Relaxed structures from a DFT study of an O vacancy holding one H in amorphous In-Zn oxide (In:Zn = 1:5)

They can include metastable forms and reference structures, such as a clean host or a free molecule. Learned potentials proposed many of the starting structures, and made any amorphous part.

A periodic cell (HIn12O77Zn60, charge -1), relaxed in HSE06:
150
Lattice="12.2446 0 0 0 12.2446 0 0 0 12.2446" pbc="T T T"
O 9.152 11.199 0.082
Zn 3.803 5.955 0.151
Zn 7.425 10.214 0.416
O 5.832 11.156 0.363
In 9.545 6.21 0.549
Zn 7.666 3.232 0.633
O 3.932 7.924 0.76
In 5.907 0.973 0.869
Zn 11.936 1.578 0.857
O 5.67 3.133 0.976
O 0.738 6.854 1.012
O 0.807 0.028 1.213
O 10.076 8.117 1.223
O 1.066 2.987 1.314
Zn 4.007 11.033 1.258
Zn 0.346 4.948 1.533
O 3.938 0.779 1.639
In 5.782 6.907 1.614
O 1.19 9.61 1.639
Zn 2.236 7.956 1.664
Zn 2.176 1.448 1.823
O 7.845 6.401 1.941
O 10.419 1.193 1.998
O 10.62 5.03 1.977
Zn 11.831 8.393 1.965
O 4.152 5.422 2.095
In 9.587 11.43 2.111
O 7.94 10.034 2.318
Zn 10.191 3.153 2.35
O 8.262 3.16 2.498
Zn 8.578 8.204 2.478
Zn 5.011 3.716 2.741
O 11.046 10.214 2.908
O 6.314 0.62 2.999
O 4.514 10.62 3.082
In 0.748 11.119 3.111
Zn 6.493 10.883 3.227
Zn 8.084 4.976 3.285
O 0.901 5.096 3.505
Zn 2.758 5.748 3.52
O 5.724 7.785 3.465
O 2.244 0.388 3.596
O 2.599 7.689 3.553
Zn 7.773 1.668 3.712
Zn 11.096 5.847 3.772
Zn 4.1 8.888 3.821
In 4.315 0.501 3.851
O 11.733 7.649 3.898
O 8.979 0.1 3.977
Zn 10.682 1.037 4.01
O 6.298 4.622 4.037
O 11.068 2.933 4.146
O 4.165 2.619 4.15
O 8.88 7.973 4.391
Zn 10.487 9.068 4.434
Zn 0.609 3.527 4.456
O 12.046 0.02 4.681
Zn 5.431 6.231 4.703
O 9.468 5.149 4.752
Zn 1.15 8.14 4.78
Zn 7.057 8.491 4.876
O 1.276 10.083 5.021
O 6.971 10.379 5.041
Zn 1.551 0.763 5.283
O 3.695 5.495 5.329
O 7.964 2.486 5.497
Zn 8.7 11.208 5.539
Zn 9.757 3.356 5.553
O 1.599 2.701 5.843
Zn 6.7 3.915 5.759
Zn 8.747 6.601 5.84
O 4.123 8.85 5.784
In 3.59 3.444 5.985
O 6.745 6.922 5.961
O 10.252 10.086 6.049
O 4.261 11.802 5.963
Zn 2.819 10.309 6.178
Zn 12.069 10.953 6.228
Zn 5.517 10.258 6.292
Zn 3.416 7.13 6.517
O 1.467 7.515 6.614
O 1.018 0.153 7.031
Zn 7.114 1.432 6.977
O 5.277 2.266 6.951
O 10.588 2.423 7.074
Zn 0.236 1.874 7.195
O 8.248 12.099 7.179
In 0.111 6.067 7.296
H 9.083 6.724 7.398
O 6.721 4.68 7.505
Zn 4.659 0.438 7.744
Zn 10.26 9.146 7.736
O 6.294 9.349 7.79
Zn 6.396 6.74 7.861
Zn 9.471 1.121 8.092
O 3.384 4.049 8.086
Zn 11.316 3.938 8.173
O 2.764 9.907 8.159
O 12.141 10.222 8.161
O 4.351 6.953 8.263
O 11.194 7.574 8.258
Zn 5.294 3.667 8.425
Zn 4.522 8.973 8.532
Zn 7.554 10.677 8.495
Zn 8.168 4.038 8.584
In 1.102 8.595 8.648
Zn 1.771 11.619 8.647
O 7.874 2.159 8.689
O 3.165 0.808 8.841
Zn 2.446 2.619 9.05
O 0.464 2.722 8.964
O 1.24 6.492 9.094
O 6.105 11.996 9.059
Zn 3.066 5.751 9.207
Zn 9.627 6.631 9.233
O 9.854 4.583 9.252
O 9.203 9.811 9.277
O 7.484 6.606 9.524
O 10.316 0.433 9.637
Zn 10.975 10.906 9.568
Zn 6.67 1.516 10.11
Zn 12.002 1.343 10.166
O 5.921 3.64 10.226
O 5.07 9.213 10.396
O 1.081 12.192 10.434
Zn 6.464 7.883 10.693
Zn 5.305 11.201 10.681
Zn 6.955 5.181 10.838
O 1.598 8.62 10.784
Zn 3.033 0.571 10.881
O 2.77 2.574 11.033
O 10.457 7.033 11.007
Zn 10.398 3.926 11.054
O 2.587 5.425 11.119
In 0.546 6.711 11.136
O 4.997 1.041 11.159
O 11.481 10.043 11.206
Zn 9.398 0.7 11.446
Zn 3.44 8.918 11.377
In 9.735 9.063 11.418
Zn 4.594 3.015 11.527
O 10.853 2.11 11.584
O 12.08 4.759 11.63
Zn 1.485 3.771 11.674
O 8.613 4.583 11.836
O 3.137 10.907 11.794
O 7.671 1.51 11.9
O 5.738 6.288 11.874
O 7.797 8.51 11.908
In 1.008 10.665 11.989

A periodic cell (In12O78Zn60), relaxed in r2SCAN:
150
Lattice="12.2446 0 0 0 12.2446 0 0 0 12.2446" pbc="T T T"
Zn 3.719 5.947 0.059
O 9.134 11.153 0.065
Zn 7.373 10.218 0.439
O 5.801 11.177 0.413
In 9.585 6.156 0.535
Zn 7.716 3.205 0.636
Zn 11.903 1.584 0.843
O 3.933 7.871 0.774
In 5.905 0.999 0.907
O 5.703 3.165 0.98
O 0.698 6.828 1.058
O 0.818 0.049 1.188
O 10.101 8.084 1.173
O 1.028 3 1.269
Zn 3.962 11.062 1.296
Zn 0.375 4.903 1.637
In 5.734 6.801 1.633
O 1.223 9.595 1.636
O 3.911 0.811 1.66
Zn 2.23 7.911 1.665
Zn 2.154 1.514 1.863
O 7.828 6.369 1.903
O 10.433 1.193 2.026
O 10.628 5.014 2.007
O 4.083 5.365 2.042
Zn 11.83 8.395 1.963
In 9.569 11.467 2.113
O 7.93 10.048 2.338
Zn 10.217 3.146 2.432
Zn 8.553 8.198 2.357
O 8.269 3.162 2.505
Zn 5.012 3.716 2.75
O 11.054 10.21 2.84
O 6.31 0.649 3.039
O 4.497 10.628 3.104
In 0.749 11.146 3.089
Zn 6.479 10.918 3.241
Zn 8.082 4.98 3.286
Zn 2.75 5.694 3.524
O 2.633 7.65 3.548
O 5.702 7.736 3.491
O 2.211 0.43 3.627
O 0.897 5.072 3.605
Zn 7.773 1.707 3.758
Zn 11.1 5.833 3.786
Zn 4.099 8.886 3.817
In 4.294 0.525 3.887
O 11.704 7.654 3.917
O 8.961 0.12 3.995
Zn 10.675 1.051 4.085
O 6.289 4.653 4.057
O 4.155 2.647 4.151
O 11.085 2.918 4.204
O 8.915 7.986 4.276
Zn 10.466 9.128 4.369
O 9.441 5.148 4.742
Zn 1.155 8.181 4.67
Zn 7.107 8.501 4.704
O 11.998 12.187 4.713
Zn 5.468 6.25 4.811
Zn 0.455 3.772 4.937
O 1.323 10.095 4.979
O 6.957 10.357 5.051
Zn 1.426 0.795 5.292
O 3.712 5.524 5.368
O 7.993 2.519 5.544
Zn 8.672 11.227 5.532
Zn 9.844 3.393 5.653
Zn 6.745 3.97 5.789
Zn 8.89 6.669 5.767
O 4.108 8.834 5.796
O 1.612 2.619 6.002
In 3.579 3.432 6.002
O 6.924 6.984 5.96
O 10.208 10.092 6.021
O 4.338 11.797 5.983
Zn 2.853 10.398 6.115
Zn 12.071 10.801 6.238
Zn 5.535 10.167 6.306
Zn 3.289 7.132 6.45
O 11.711 4.656 6.491
O 1.329 7.596 6.532
Zn 7.115 1.444 6.967
O 5.287 2.335 6.982
O 10.552 2.221 7.127
O 0.931 12.228 7.092
In 11.948 6.534 7.169
O 8.145 12.03 7.196
Zn 0.192 1.728 7.284
O 9.93 7.144 7.435
O 6.774 4.76 7.532
Zn 4.703 0.466 7.741
Zn 10.039 9.118 7.685
Zn 6.786 7.151 7.829
O 6.322 9.167 7.827
Zn 9.451 0.953 8.114
O 3.351 4.173 8.103
O 12.001 9.653 8.086
O 2.869 10.117 8.125
Zn 11.283 3.802 8.204
Zn 5.276 3.796 8.413
O 3.482 7.332 8.395
Zn 8.145 3.922 8.565
In 1.514 8.557 8.644
Zn 4.516 9.021 8.583
Zn 7.505 10.654 8.564
O 7.882 2.058 8.733
Zn 1.931 11.745 8.665
O 3.226 0.95 8.834
O 0.468 2.704 9.005
O 0.692 6.531 9.024
Zn 2.451 2.712 9.051
O 6.038 11.904 9.085
O 9.831 4.564 9.197
Zn 2.678 5.731 9.155
Zn 9.429 6.537 9.343
O 9.139 9.748 9.288
Zn 11.123 10.739 9.464
O 10.389 0.243 9.61
O 7.445 6.663 9.555
Zn 6.63 1.506 10.127
Zn 11.999 1.275 10.165
O 5.91 3.618 10.204
O 5.082 9.215 10.431
O 1.14 12.188 10.416
Zn 5.23 11.216 10.747
Zn 6.921 5.138 10.831
Zn 6.413 7.872 10.812
O 1.662 8.579 10.79
Zn 3.032 0.661 10.914
O 10.408 7.083 10.917
O 2.765 2.672 11.046
Zn 10.357 3.857 11.017
O 2.378 5.527 11.071
O 4.981 1.073 11.182
In 0.414 6.76 11.173
O 11.527 9.978 11.179
Zn 9.383 0.622 11.384
Zn 3.467 8.901 11.433
In 9.7 9.111 11.432
O 10.811 2.043 11.53
Zn 4.592 3.063 11.563
Zn 1.37 3.793 11.643
O 11.953 4.772 11.633
O 8.6 4.574 11.784
O 5.674 6.232 11.837
O 3.171 10.916 11.791
O 7.684 1.484 11.897
O 7.769 8.492 11.991
In 1.032 10.665 11.991

A periodic cell (HIn12O77Zn60, charge +1), relaxed in r2SCAN:
150
Lattice="12.2446 0 0 0 12.2446 0 0 0 12.2446" pbc="T T T"
Zn 3.785 5.95 0.027
O 9.199 11.17 0.009
Zn 7.418 10.36 0.378
O 5.778 11.181 0.383
In 9.641 6.1 0.509
Zn 7.692 3.228 0.559
O 3.962 7.887 0.759
In 5.872 0.994 0.901
Zn 11.899 1.636 0.892
O 5.671 3.149 0.951
O 0.657 6.976 1.094
O 10.087 8.059 1.132
O 0.816 0.079 1.198
O 1.029 2.986 1.334
Zn 3.971 11.024 1.278
Zn 11.853 8.659 1.543
In 5.758 6.833 1.582
O 1.377 9.681 1.579
O 3.903 0.776 1.704
Zn 2.267 7.925 1.678
Zn 0.289 5.038 1.79
O 7.809 6.307 1.818
Zn 2.169 1.533 1.888
O 10.365 1.222 1.988
O 4.119 5.406 2.009
In 9.69 11.399 2.069
O 10.54 5.153 2.185
Zn 8.442 8.221 2.163
O 7.981 10.093 2.264
O 8.248 3.106 2.438
Zn 10.198 3.241 2.479
Zn 4.937 3.739 2.658
O 11.17 10.094 2.839
O 6.315 0.557 3.028
O 4.515 10.572 3.092
In 0.877 11.156 3.054
Zn 7.916 4.893 3.183
Zn 6.507 10.811 3.236
O 1.116 4.952 3.524
Zn 2.812 5.721 3.492
O 5.749 7.683 3.498
Zn 7.889 1.528 3.586
O 2.609 7.684 3.573
O 2.252 0.485 3.718
Zn 10.299 6.241 3.842
Zn 4.153 8.837 3.837
In 4.317 0.443 3.902
Zn 10.618 1.133 4.007
O 9.021 7.821 3.998
O 9.055 12.213 3.97
O 6.196 4.633 4.057
O 11.032 2.976 4.248
O 4.335 2.632 4.288
Zn 10.472 9.053 4.358
O 12.026 0.059 4.489
O 11.605 7.433 4.652
Zn 1.164 8.161 4.741
Zn 7.312 8.229 4.725
O 9.103 5.008 4.82
Zn 5.357 6.224 4.794
Zn 0.295 4.083 4.967
O 1.264 10.12 4.985
O 7.052 10.119 4.995
Zn 6.113 3.039 5.168
Zn 1.311 0.982 5.283
O 7.864 2.297 5.405
O 3.64 5.528 5.399
Zn 8.676 11.106 5.512
Zn 9.685 3.293 5.63
O 4.082 8.815 5.815
Zn 11.916 11.029 5.91
O 1.469 2.745 6.026
O 4.377 11.741 5.963
In 3.413 3.507 6.082
Zn 7.811 5.377 6.106
O 6.704 6.946 6.089
O 10.276 10.017 6.078
Zn 2.831 10.359 6.107
Zn 5.57 10.117 6.195
Zn 3.238 7.12 6.493
O 11.746 4.852 6.576
O 1.292 7.63 6.661
In 11.498 6.882 6.756
O 5.326 2.314 6.93
Zn 7.225 1.408 7.042
O 0.596 0.098 7.104
O 10.294 2.311 7.191
O 8.188 11.926 7.167
Zn 12.208 2.03 7.303
O 7.299 4.484 7.645
Zn 4.735 0.437 7.71
Zn 10.124 8.921 7.767
O 6.286 9.294 7.834
Zn 6.826 7.443 7.916
H 0.125 10.373 7.863
Zn 9.511 0.761 8.109
O 3.531 4.167 8.142
O 2.74 10.119 8.103
Zn 5.586 3.774 8.299
Zn 8.854 3.547 8.387
O 3.535 7.311 8.435
Zn 12.032 4.604 8.502
O 12.029 9.683 8.457
Zn 1.853 11.837 8.528
Zn 4.447 9.109 8.558
Zn 7.52 10.681 8.583
O 3.211 0.951 8.738
In 1.564 8.357 8.658
O 7.967 1.908 8.805
O 0.551 2.845 9.003
Zn 2.533 2.741 9.069
O 0.741 6.273 9.094
O 6.04 11.924 9.067
O 10.164 4.657 9.214
Zn 2.765 5.67 9.212
Zn 9.496 6.504 9.318
O 9.199 9.746 9.289
O 7.526 6.762 9.537
O 10.444 0.291 9.67
Zn 11.033 10.774 9.806
Zn 12.046 1.396 10.131
Zn 6.633 1.532 10.143
O 5.918 3.613 10.177
O 5.074 9.224 10.393
O 1.125 12.223 10.354
Zn 6.978 5.139 10.679
Zn 5.216 11.228 10.718
Zn 3.037 0.669 10.84
Zn 6.389 7.882 10.839
O 1.679 8.513 10.76
O 10.439 7.082 10.906
Zn 10.443 3.883 11.008
O 2.743 2.661 11.056
O 2.399 5.474 11.141
O 4.965 1.08 11.162
In 0.458 6.726 11.206
Zn 9.398 0.716 11.42
Zn 3.468 8.898 11.408
In 9.648 9.031 11.423
O 11.549 9.888 11.444
O 10.864 2.085 11.539
Zn 4.586 3.08 11.497
O 8.631 4.562 11.716
O 3.201 10.933 11.736
Zn 1.411 3.804 11.814
O 5.712 6.219 11.773
O 7.664 1.468 11.92
O 11.937 4.822 11.885
In 1.093 10.769 11.954
O 7.705 8.542 12.053

A periodic cell (HIn12O77Zn60, charge +1), relaxed in HSE06:
150
Lattice="12.2446 0 0 0 12.2446 0 0 0 12.2446" pbc="T T T"
Zn 3.775 5.977 0.036
O 9.22 11.173 0.02
Zn 7.436 10.372 0.378
O 5.79 11.186 0.382
In 9.612 6.117 0.522
Zn 7.686 3.219 0.559
O 3.952 7.89 0.768
In 5.864 0.991 0.899
Zn 11.904 1.639 0.893
O 5.666 3.136 0.953
O 0.651 6.997 1.072
O 10.073 8.063 1.125
O 0.811 0.078 1.214
O 1.04 2.976 1.335
Zn 3.985 11.033 1.277
Zn 11.844 8.688 1.49
In 5.738 6.818 1.599
O 1.378 9.7 1.578
O 3.908 0.778 1.71
Zn 2.251 7.942 1.685
Zn 0.271 5.068 1.781
O 7.788 6.319 1.821
Zn 2.165 1.518 1.903
O 10.36 1.221 1.975
O 4.116 5.404 2.019
In 9.694 11.396 2.069
O 10.522 5.166 2.174
Zn 8.439 8.233 2.161
O 7.982 10.105 2.262
O 8.246 3.109 2.435
Zn 10.187 3.253 2.488
Zn 4.938 3.735 2.662
O 11.17 10.101 2.827
O 6.305 0.562 3.024
O 4.52 10.572 3.096
In 0.876 11.149 3.058
Zn 7.906 4.892 3.184
Zn 6.51 10.818 3.237
O 1.102 4.955 3.511
Zn 2.798 5.723 3.501
O 5.746 7.676 3.495
Zn 7.891 1.519 3.571
O 2.6 7.685 3.573
O 2.265 0.462 3.72
Zn 10.289 6.249 3.841
Zn 4.152 8.832 3.833
In 4.32 0.436 3.897
Zn 10.646 1.119 3.973
O 9.015 7.828 3.99
O 9.063 12.217 3.956
O 6.191 4.624 4.063
O 11.023 2.967 4.244
O 4.328 2.624 4.303
Zn 10.476 9.048 4.349
O 12.044 0.057 4.482
O 11.599 7.431 4.657
Zn 1.157 8.162 4.745
Zn 7.308 8.232 4.722
O 9.102 5.007 4.814
Zn 5.364 6.218 4.798
Zn 0.29 4.076 4.957
O 1.269 10.118 4.976
O 7.054 10.122 4.995
Zn 6.108 3.031 5.176
Zn 1.332 0.965 5.287
O 7.857 2.283 5.39
O 3.643 5.524 5.4
Zn 8.676 11.12 5.507
Zn 9.663 3.268 5.606
O 4.084 8.81 5.81
Zn 11.929 11.026 5.903
O 1.481 2.739 6.007
O 4.375 11.742 5.959
In 3.409 3.511 6.08
Zn 7.826 5.398 6.107
O 6.71 6.95 6.091
O 10.28 10.029 6.058
Zn 2.836 10.347 6.108
Zn 5.567 10.119 6.186
Zn 3.23 7.122 6.492
O 11.765 4.863 6.574
O 1.287 7.63 6.667
In 11.501 6.879 6.75
O 5.332 2.304 6.935
Zn 7.243 1.418 7.045
O 0.6 0.095 7.102
O 10.288 2.313 7.185
O 8.2 11.929 7.169
Zn 12.208 2.035 7.285
O 7.317 4.459 7.616
Zn 4.728 0.439 7.713
Zn 10.147 8.953 7.755
O 6.272 9.303 7.836
Zn 6.817 7.461 7.916
H 0.14 10.412 7.894
Zn 9.516 0.765 8.123
O 3.53 4.156 8.128
O 2.728 10.11 8.101
Zn 5.601 3.765 8.293
Zn 8.869 3.537 8.376
O 3.53 7.307 8.429
Zn 12.028 4.605 8.5
O 12.043 9.706 8.458
Zn 1.849 11.832 8.536
Zn 4.433 9.105 8.565
Zn 7.52 10.684 8.572
O 3.206 0.939 8.745
In 1.558 8.349 8.653
O 7.974 1.905 8.811
O 0.547 2.837 8.986
Zn 2.528 2.732 9.063
O 0.746 6.266 9.1
O 6.044 11.928 9.072
O 10.167 4.644 9.23
Zn 2.766 5.669 9.209
O 9.212 9.739 9.296
Zn 9.478 6.472 9.359
O 7.509 6.754 9.531
O 10.447 0.28 9.679
Zn 11.039 10.765 9.829
Zn 12.04 1.397 10.12
Zn 6.641 1.519 10.15
O 5.921 3.615 10.173
O 5.06 9.22 10.396
O 1.114 12.216 10.362
Zn 6.962 5.145 10.698
O 1.678 8.482 10.74
Zn 5.219 11.222 10.722
Zn 3.034 0.671 10.838
O 10.433 7.074 10.925
Zn 6.384 7.886 10.853
O 2.748 2.656 11.044
Zn 10.453 3.897 11.035
O 2.414 5.464 11.141
O 4.967 1.068 11.167
In 0.469 6.711 11.2
Zn 9.409 0.722 11.436
Zn 3.45 8.906 11.412
In 9.654 9.025 11.418
O 10.874 2.089 11.537
Zn 4.596 3.059 11.484
O 11.559 9.881 11.477
O 8.628 4.575 11.733
O 3.188 10.933 11.743
Zn 1.433 3.8 11.83
O 5.708 6.232 11.794
O 7.661 1.459 11.928
O 11.959 4.824 11.893
O 7.718 8.565 12.029
In 1.088 10.797 11.972

A periodic cell (HIn12O77Zn60, charge +1), relaxed in r2SCAN:
150
Lattice="12.2446 0 0 0 12.2446 0 0 0 12.2446" pbc="T T T"
O 9.282 11.167 0.023
Zn 3.753 5.965 0.077
Zn 7.457 10.371 0.361
O 5.806 11.197 0.4
In 9.613 6.152 0.469
Zn 7.735 3.207 0.557
O 3.949 7.907 0.772
In 5.889 1.012 0.919
Zn 11.868 1.667 0.892
O 5.703 3.169 0.932
O 0.75 6.941 1.112
O 10.146 8.095 1.076
O 0.751 0.093 1.275
O 1.026 3.004 1.287
Zn 3.977 11.068 1.293
In 5.772 6.872 1.574
Zn 11.879 8.601 1.627
O 1.322 9.683 1.597
O 3.904 0.825 1.707
Zn 2.302 7.992 1.748
Zn 0.326 4.995 1.786
O 7.83 6.343 1.789
Zn 2.139 1.525 1.9
O 10.381 1.233 2.022
O 4.124 5.415 1.991
O 10.575 5.169 2.132
Zn 8.502 8.252 2.141
In 9.693 11.415 2.1
O 7.988 10.107 2.254
O 8.263 3.13 2.437
Zn 10.208 3.252 2.498
Zn 4.975 3.752 2.647
O 11.156 10.078 2.847
O 6.328 0.589 3.029
O 4.519 10.607 3.096
Zn 7.953 4.932 3.163
Zn 6.518 10.841 3.228
In 0.824 11.118 3.156
O 1.154 4.93 3.518
Zn 2.837 5.73 3.503
O 5.78 7.731 3.468
Zn 7.907 1.56 3.601
O 2.645 7.688 3.615
O 2.237 0.466 3.696
Zn 10.37 6.235 3.845
In 4.322 0.477 3.906
Zn 4.186 8.868 3.854
O 9.058 0.011 3.971
Zn 10.714 1.073 4.039
O 6.223 4.661 4.013
O 9.062 7.799 3.962
O 11.043 2.944 4.243
O 4.386 2.655 4.277
Zn 10.5 9.048 4.391
O 11.67 7.435 4.684
Zn 7.37 8.29 4.713
O 11.996 12.168 4.684
O 9.148 5.01 4.81
Zn 5.396 6.256 4.76
Zn 0.324 4.022 4.931
Zn 1.24 8.116 4.856
O 1.301 10.061 5.045
O 7.059 10.17 4.986
Zn 6.173 3.141 5.221
Zn 1.361 0.883 5.308
O 7.905 2.322 5.426
O 3.685 5.543 5.384
Zn 8.696 11.153 5.518
Zn 9.702 3.277 5.638
O 4.103 8.841 5.819
O 1.508 2.724 5.973
In 3.421 3.525 6.025
O 6.705 7.017 6.037
O 10.187 9.998 6.032
O 4.38 11.76 5.964
Zn 7.876 5.529 6.06
Zn 2.87 10.392 6.119
Zn 5.6 10.124 6.211
Zn 12.007 10.857 6.246
O 11.748 4.876 6.488
Zn 3.351 7.138 6.543
In 11.516 6.872 6.799
O 1.421 7.532 6.804
O 5.335 2.273 6.905
Zn 7.199 1.374 7.015
O 0.828 0.111 7.099
O 10.478 2.385 7.211
O 8.251 11.986 7.191
Zn 0.12 1.879 7.29
O 7.086 4.544 7.448
Zn 4.719 0.448 7.714
Zn 10.097 8.93 7.707
O 6.273 9.323 7.848
Zn 6.322 7.309 7.909
Zn 9.532 0.923 8.114
O 3.527 4.152 8.111
O 11.952 9.846 8.076
O 2.783 10.104 8.137
Zn 11.478 4.097 8.185
Zn 5.508 3.729 8.267
O 4.267 7.141 8.311
Zn 8.439 3.76 8.534
Zn 7.545 10.673 8.546
In 1.29 8.632 8.632
Zn 4.453 9.198 8.616
Zn 1.878 11.808 8.61
O 3.227 0.968 8.783
O 7.936 1.977 8.774
O 0.509 2.836 9.007
Zn 2.494 2.765 9.045
O 0.144 6.729 9.143
O 6.075 11.967 9.063
O 9.941 4.696 9.192
Zn 3.422 5.749 9.282
Zn 9.254 6.603 9.266
O 9.198 9.758 9.259
O 7.334 6.714 9.478
H 11.491 6.933 9.482
Zn 11.09 10.794 9.523
O 10.434 0.31 9.664
Zn 12.022 1.399 10.149
Zn 6.642 1.503 10.133
O 5.911 3.642 10.141
O 1.144 0.039 10.406
O 5.104 9.295 10.436
O 1.866 8.401 10.621
Zn 6.929 5.168 10.748
Zn 5.283 11.268 10.728
O 10.281 7.084 10.831
Zn 6.426 7.93 10.81
Zn 3.056 0.691 10.857
O 2.775 2.7 11.033
Zn 10.44 3.958 10.98
O 2.526 5.518 10.956
O 4.978 1.086 11.181
O 11.675 9.857 11.151
In 0.694 6.728 11.255
Zn 9.422 0.704 11.405
In 9.727 9.105 11.358
O 10.844 2.149 11.536
Zn 4.614 3.084 11.5
Zn 3.504 8.977 11.453
Zn 1.375 3.752 11.712
O 8.616 4.57 11.716
O 12.024 4.861 11.755
O 5.68 6.268 11.779
O 3.142 10.956 11.797
O 7.682 1.454 11.901
O 7.768 8.574 12.006
In 1.019 10.854 12.016

A periodic cell (HIn12O77Zn60, charge +1), relaxed in HSE06:
150
Lattice="12.2446 0 0 0 12.2446 0 0 0 12.2446" pbc="T T T"
O 9.298 11.173 0.034
Zn 3.764 5.991 0.083
Zn 7.473 10.385 0.368
O 5.816 11.205 0.397
In 9.578 6.17 0.478
Zn 7.728 3.201 0.555
O 3.946 7.915 0.784
In 5.881 1.01 0.914
Zn 11.872 1.665 0.895
O 5.696 3.155 0.93
O 0.756 6.96 1.087
O 10.136 8.096 1.072
O 0.748 0.089 1.286
O 1.033 2.993 1.293
Zn 3.991 11.08 1.292
In 5.759 6.866 1.594
Zn 11.875 8.622 1.581
O 1.322 9.698 1.598
O 3.91 0.828 1.711
Zn 0.309 5.021 1.773
O 7.813 6.357 1.798
Zn 2.294 8.007 1.756
Zn 2.135 1.508 1.914
O 10.374 1.234 2.01
O 4.127 5.418 2.001
O 10.558 5.182 2.118
Zn 8.506 8.266 2.145
In 9.701 11.412 2.099
O 7.993 10.119 2.255
O 8.26 3.135 2.432
Zn 10.198 3.265 2.507
Zn 4.978 3.75 2.649
O 11.158 10.083 2.837
O 6.319 0.592 3.021
O 4.526 10.606 3.099
Zn 7.945 4.931 3.169
Zn 6.522 10.847 3.231
In 0.825 11.11 3.159
O 1.14 4.936 3.501
Zn 2.823 5.736 3.507
O 5.775 7.725 3.472
Zn 7.909 1.55 3.583
O 2.633 7.692 3.618
O 2.255 0.439 3.694
Zn 10.36 6.245 3.842
In 4.328 0.47 3.901
Zn 4.184 8.864 3.854
O 9.066 0.009 3.955
Zn 10.728 1.068 4.01
O 6.219 4.653 4.018
O 9.058 7.81 3.962
O 11.036 2.941 4.242
O 4.382 2.647 4.289
Zn 10.509 9.045 4.386
O 11.663 7.431 4.696
Zn 7.365 8.29 4.715
O 12.013 12.178 4.66
O 9.148 5.014 4.808
Zn 5.402 6.247 4.767
Zn 0.319 4.028 4.923
Zn 1.229 8.119 4.867
O 1.299 10.063 5.043
O 7.061 10.17 4.987
Zn 6.176 3.133 5.228
Zn 1.375 0.882 5.295
O 7.902 2.304 5.408
O 3.683 5.539 5.383
Zn 8.701 11.158 5.51
Zn 9.685 3.261 5.62
O 4.101 8.835 5.817
O 1.521 2.727 5.95
In 3.42 3.529 6.014
O 6.71 7.014 6.042
O 10.206 10.016 6.018
O 4.376 11.759 5.957
Zn 7.897 5.548 6.073
Zn 2.871 10.38 6.124
Zn 5.595 10.127 6.201
Zn 12.018 10.871 6.238
O 11.774 4.887 6.497
Zn 3.337 7.138 6.546
In 11.504 6.868 6.801
O 1.408 7.531 6.822
O 5.344 2.255 6.906
Zn 7.213 1.373 7.011
O 0.826 0.127 7.083
O 10.468 2.393 7.209
O 8.26 11.982 7.188
Zn 0.118 1.895 7.263
O 7.116 4.506 7.422
Zn 4.707 0.445 7.715
Zn 10.12 8.974 7.703
O 6.256 9.334 7.846
Zn 6.309 7.328 7.906
Zn 9.534 0.918 8.122
O 3.538 4.13 8.091
O 11.966 9.877 8.1
O 2.768 10.093 8.136
Zn 11.47 4.099 8.181
Zn 5.53 3.713 8.256
O 4.263 7.13 8.305
Zn 8.459 3.731 8.523
Zn 7.544 10.673 8.536
In 1.272 8.633 8.634
Zn 4.437 9.184 8.619
Zn 1.855 11.8 8.602
O 3.213 0.949 8.783
O 7.935 1.962 8.776
O 0.507 2.828 8.985
Zn 2.491 2.752 9.036
O 6.076 11.967 9.065
O 9.941 4.676 9.206
O 0.117 6.763 9.187
Zn 3.433 5.723 9.266
Zn 9.232 6.564 9.29
O 9.206 9.759 9.27
O 7.314 6.707 9.471
H 11.471 6.972 9.536
Zn 11.094 10.792 9.565
O 10.433 0.31 9.671
Zn 12.017 1.403 10.135
Zn 6.648 1.482 10.138
O 5.909 3.65 10.134
O 1.128 0.027 10.406
O 5.097 9.292 10.434
O 1.892 8.371 10.593
Zn 5.287 11.26 10.728
Zn 3.048 0.685 10.846
Zn 6.914 5.174 10.761
O 10.238 7.08 10.841
Zn 6.428 7.934 10.82
O 2.776 2.691 11.018
Zn 10.454 3.976 11.006
O 2.56 5.505 10.957
O 4.976 1.073 11.182
In 0.747 6.707 11.249
O 11.677 9.852 11.197
Zn 9.432 0.712 11.421
In 9.724 9.098 11.355
O 10.859 2.156 11.535
Zn 4.622 3.061 11.482
Zn 3.5 8.986 11.458
Zn 1.394 3.736 11.735
O 8.614 4.58 11.73
O 12.056 4.866 11.759
O 5.689 6.284 11.806
O 3.129 10.957 11.804
O 7.677 1.448 11.906
O 7.773 8.597 11.993
In 1.017 10.874 12.029
